Relaxed crystal structures

ZrNb2S7 (P21/m), relaxed in r2SCAN+rVV10:
{"group": "P2_1/m", "cell": {"a": 5.601, "b": 3.475, "c": 21.353, "beta": 95.13}, "sites": [["Zr", "2e", 0.2284, 0.75, 0.4382], ["Nb", "2e", 0.286, 0.25, 0.1419], ["Nb", "2e", 0.7859, 0.75, 0.142], ["S", "2e", 0.5997, 0.25, 0.069], ["S", "2e", 0.0997, 0.75, 0.0692], ["S", "2e", 0.6505, 0.25, 0.215], ["S", "2e", 0.1507, 0.75, 0.2154], ["S", "2e", 0.0182, 0.25, 0.3622], ["S", "2e", 0.3887, 0.25, 0.3627], ["S", "2e", 0.7411, 0.75, 0.4732]]}

ZrTa2S7 (P21/m), relaxed in r2SCAN+rVV10:
{"group": "P2_1/m", "cell": {"a": 5.581, "b": 3.452, "c": 21.476, "beta": 95.28}, "sites": [["Zr", "2e", 0.2278, 0.75, 0.4383], ["Ta", "2e", 0.2869, 0.25, 0.1425], ["Ta", "2e", 0.7891, 0.75, 0.1425], ["S", "2e", 0.598, 0.25, 0.0701], ["S", "2e", 0.0985, 0.75, 0.0697], ["S", "2e", 0.6494, 0.25, 0.2149], ["S", "2e", 0.1506, 0.75, 0.2157], ["S", "2e", 0.0157, 0.25, 0.3625], ["S", "2e", 0.3876, 0.25, 0.3629], ["S", "2e", 0.7407, 0.75, 0.4733]]}

Zr3Ti3W4S20 (P3), relaxed in r2SCAN+rVV10:
{"group": "P3", "cell": {"a": 6.251, "c": 18.302}, "sites": [["W", "1a", 0, 0, 0], ["W", "3d", 0.5002, 0.0003, 0], ["S", "1c", "2/3", "1/3", 0.0864], ["S", "3d", 0.1661, 0.3335, 0.0861], ["S", "1c", "2/3", "1/3", 0.9135], ["S", "3d", 0.1673, 0.3334, 0.9138], ["Ti", "1a", 0, 0, 0.3342], ["Ti", "1b", "1/3", "2/3", 0.337], ["Ti", "1c", "2/3", "1/3", 0.3441], ["S", "3d", 0.6663, 0.0022, 0.2662], ["S", "3d", 0.3315, -0.0016, 0.4107], ["Zr", "1a", 0, 0, 0.6532], ["Zr", "1b", "1/3", "2/3", 0.6528], ["Zr", "1c", "2/3", "1/3", 0.6513], ["S", "3d", 0.6669, -0.0012, 0.572], ["S", "3d", 0.3351, 0.0015, 0.7329]]}

Zr3Ti3W4Se6S14 (P3), relaxed in r2SCAN+rVV10:
{"group": "P3", "cell": {"a": 6.301, "c": 18.65}, "sites": [["W", "1a", 0, 0, 0], ["W", "3d", 0.5001, 0.0003, 0], ["S", "1c", "2/3", "1/3", 0.0843], ["S", "3d", 0.1661, 0.3335, 0.084], ["S", "1c", "2/3", "1/3", 0.9156], ["S", "3d", 0.1674, 0.3334, 0.9159], ["Ti", "1a", 0, 0, 0.3257], ["Ti", "1b", "1/3", "2/3", 0.3296], ["Ti", "1c", "2/3", "1/3", 0.3368], ["S", "3d", 0.6664, 0.0019, 0.2606], ["S", "3d", 0.3319, -0.0014, 0.4011], ["Zr", "1a", 0, 0, 0.6489], ["Zr", "1b", "1/3", "2/3", 0.6485], ["Zr", "1c", "2/3", "1/3", 0.6466], ["Se", "3d", 0.6669, -0.0015, 0.5604], ["Se", "3d", 0.3357, 0.002, 0.7357]]}

Zr3Ti3W4Se9S11 (P3), relaxed in r2SCAN+rVV10:
{"group": "P3", "cell": {"a": 6.327, "c": 18.892}, "sites": [["W", "1a", 0, 0, 0], ["W", "3d", 0.5001, 0.0003, 0], ["S", "1c", "2/3", "1/3", 0.0831], ["S", "3d", 0.166, 0.3334, 0.0827], ["S", "1c", "2/3", "1/3", 0.9169], ["S", "3d", 0.1675, 0.3334, 0.9173], ["Ti", "1a", 0, 0, 0.3409], ["Ti", "1b", "1/3", "2/3", 0.3418], ["Ti", "1c", "2/3", "1/3", 0.3453], ["Se", "3d", 0.6663, 0.0026, 0.262], ["S", "3d", 0.3318, -0.0014, 0.4088], ["Zr", "1a", 0, 0, 0.6541], ["Zr", "1b", "1/3", "2/3", 0.6537], ["Zr", "1c", "2/3", "1/3", 0.6519], ["Se", "3d", 0.6669, -0.0014, 0.567], ["Se", "3d", 0.3355, 0.0019, 0.7393]]}

Zr3Ti3W4Se17S3 (P3), relaxed in r2SCAN+rVV10:
{"group": "P3", "cell": {"a": 6.436, "c": 19.194}, "sites": [["W", "1a", 0, 0, 0], ["W", "3d", 0.499, -0.0023, -0.0001], ["Se", "1c", "2/3", "1/3", 0.0877], ["Se", "3d", 0.1657, 0.3332, 0.0889], ["Se", "1c", "2/3", "1/3", 0.911], ["S", "3d", 0.1671, 0.3332, 0.9202], ["Ti", "1a", 0, 0, 0.3415], ["Ti", "1b", "1/3", "2/3", 0.3425], ["Ti", "1c", "2/3", "1/3", 0.3471], ["Se", "3d", 0.6663, 0.0027, 0.268], ["Se", "3d", 0.3312, -0.0019, 0.4191], ["Zr", "1a", 0, 0, 0.661], ["Zr", "1b", "1/3", "2/3", 0.6606], ["Zr", "1c", "2/3", "1/3", 0.6591], ["Se", "3d", 0.6669, -0.0011, 0.5767], ["Se", "3d", 0.335, 0.0013, 0.7435]]}

Zr3Ti3W4Te3Se13S4 (P3), relaxed in r2SCAN:
{"group": "P3", "cell": {"a": 6.497, "c": 20.424}, "sites": [["W", "1a", 0, 0, 0], ["W", "3d", 0.5001, 0.0001, 0], ["Se", "1c", "2/3", "1/3", 0.0831], ["Se", "3d", 0.1663, 0.3334, 0.083], ["S", "1c", "2/3", "1/3", 0.9252], ["S", "3d", 0.1669, 0.3334, 0.9254], ["Ti", "1a", 0, 0, 0.332], ["Ti", "1b", "1/3", "2/3", 0.3321], ["Ti", "1c", "2/3", "1/3", 0.3324], ["Se", "3d", 0.6666, 0.0005, 0.2661], ["Te", "3d", 0.333, -0.0003, 0.4198], ["Zr", "1a", 0, 0, 0.6688], ["Zr", "1b", "1/3", "2/3", 0.6687], ["Zr", "1c", "2/3", "1/3", 0.668], ["Se", "3d", 0.6668, -0.0005, 0.5906], ["Se", "3d", 0.3342, 0.0007, 0.7461]]}

Zr3Ti3Mo4Te3Se7S10 (P3), relaxed in r2SCAN+rVV10:
{"group": "P3", "cell": {"a": 6.411, "c": 19.201}, "sites": [["Mo", "1a", 0, 0, 0], ["Mo", "3d", 0.5003, 0.0003, 0], ["Se", "1c", "2/3", "1/3", 0.089], ["Se", "3d", 0.1658, 0.3335, 0.0886], ["S", "1c", "2/3", "1/3", 0.9199], ["S", "3d", 0.1674, 0.3334, 0.9203], ["Ti", "1a", 0, 0, 0.3386], ["Ti", "1b", "1/3", "2/3", 0.3388], ["Ti", "1c", "2/3", "1/3", 0.3395], ["Se", "3d", 0.6665, 0.0011, 0.2674], ["Te", "3d", 0.3326, -0.0006, 0.4328], ["Zr", "1a", 0, 0, 0.6753], ["Zr", "1b", "1/3", "2/3", 0.675], ["Zr", "1c", "2/3", "1/3", 0.6742], ["S", "3d", 0.6668, -0.0007, 0.5999], ["S", "3d", 0.3345, 0.0011, 0.7489]]}

Zr3Ti3Mo4Te3Se4S13 (P3), relaxed in r2SCAN:
{"group": "P3", "cell": {"a": 6.414, "c": 19.88}, "sites": [["Mo", "1a", 0, 0, 0], ["Mo", "3d", 0.5001, 0.0001, 0], ["Se", "1c", "2/3", "1/3", 0.0858], ["Se", "3d", 0.1664, 0.3334, 0.0857], ["S", "1c", "2/3", "1/3", 0.9228], ["S", "3d", 0.167, 0.3334, 0.9229], ["Ti", "1a", 0, 0, 0.3294], ["Ti", "1b", "1/3", "2/3", 0.3294], ["Ti", "1c", "2/3", "1/3", 0.3294], ["S", "3d", 0.6666, 0.0002, 0.2716], ["Te", "3d", 0.3332, -0.0001, 0.4218], ["Zr", "1a", 0, 0, 0.6703], ["Zr", "1b", "1/3", "2/3", 0.6702], ["Zr", "1c", "2/3", "1/3", 0.6699], ["S", "3d", 0.6667, -0.0003, 0.5978], ["S", "3d", 0.3338, 0.0004, 0.7419]]}

Zr3Ti3Mo4Te3Se7S10 (P3), relaxed in r2SCAN:
{"group": "P3", "cell": {"a": 6.443, "c": 20.048}, "sites": [["Mo", "1a", 0, 0, 0], ["Mo", "3d", 0.5001, 0.0001, 0], ["Se", "1c", "2/3", "1/3", 0.0848], ["Se", "3d", 0.1663, 0.3334, 0.0847], ["S", "1c", "2/3", "1/3", 0.9237], ["S", "3d", 0.1669, 0.3334, 0.9238], ["Ti", "1a", 0, 0, 0.3385], ["Ti", "1b", "1/3", "2/3", 0.3386], ["Ti", "1c", "2/3", "1/3", 0.3389], ["Se", "3d", 0.6666, 0.0005, 0.2705], ["Te", "3d", 0.333, -0.0003, 0.4285], ["Zr", "1a", 0, 0, 0.6736], ["Zr", "1b", "1/3", "2/3", 0.6735], ["Zr", "1c", "2/3", "1/3", 0.6732], ["S", "3d", 0.6667, -0.0003, 0.6021], ["S", "3d", 0.3338, 0.0004, 0.7442]]}

Zr3Ti3Mo4Te3Se7S10 (P1), relaxed in r2SCAN+rVV10:
{"group": "P1", "cell": {"a": 6.382, "b": 6.384, "c": 19.314, "alpha": 88.54, "beta": 93.06, "gamma": 120}, "sites": [["Mo", "1a", 0, 0, 0], ["Mo", "1a", 0.5008, 0.0003, -0.0002], ["Mo", "1a", -0.0002, 0.5008, 0], ["Mo", "1a", 0.4995, 0.4994, 0], ["S", "1a", 0.6798, 0.3336, 0.0805], ["S", "1a", 0.1785, 0.3339, 0.0804], ["S", "1a", 0.6797, 0.8325, 0.0801], ["S", "1a", 0.1816, 0.8354, 0.0801], ["S", "1a", 0.6535, 0.3334, 0.9195], ["S", "1a", 0.1529, 0.3331, 0.9201], ["S", "1a", 0.6537, 0.8323, 0.9194], ["S", "1a", 0.1538, 0.8334, 0.9194], ["Ti", "1a", 0.0631, -0.0006, 0.3245], ["Ti", "1a", 0.3964, 0.666, 0.3247], ["Ti", "1a", 0.7298, 0.3328, 0.3254], ["Se", "1a", 0.718, 0.0002, 0.2535], ["Se", "1a", 0.0502, 0.6642, 0.2535], ["Se", "1a", 0.3858, 0.3324, 0.2534], ["Te", "1a", 0.4111, -0.0011, 0.4187], ["Te", "1a", 0.0791, 0.3327, 0.4187], ["Te", "1a", 0.7453, 0.6669, 0.4187], ["Zr", "1a", 0.1168, 0.0006, 0.6712], ["Zr", "1a", 0.4535, 0.6646, 0.6712], ["Zr", "1a", 0.7894, 0.3373, 0.6713], ["Se", "1a", 0.7703, 0.0003, 0.5866], ["Se", "1a", 0.1082, 0.6694, 0.5866], ["Se", "1a", 0.4396, 0.3316, 0.5866], ["Se", "1a", 0.4668, 0.0012, 0.7545], ["S", "1a", 0.1321, 0.3345, 0.7442], ["S", "1a", 0.7987, 0.6679, 0.7452]]}
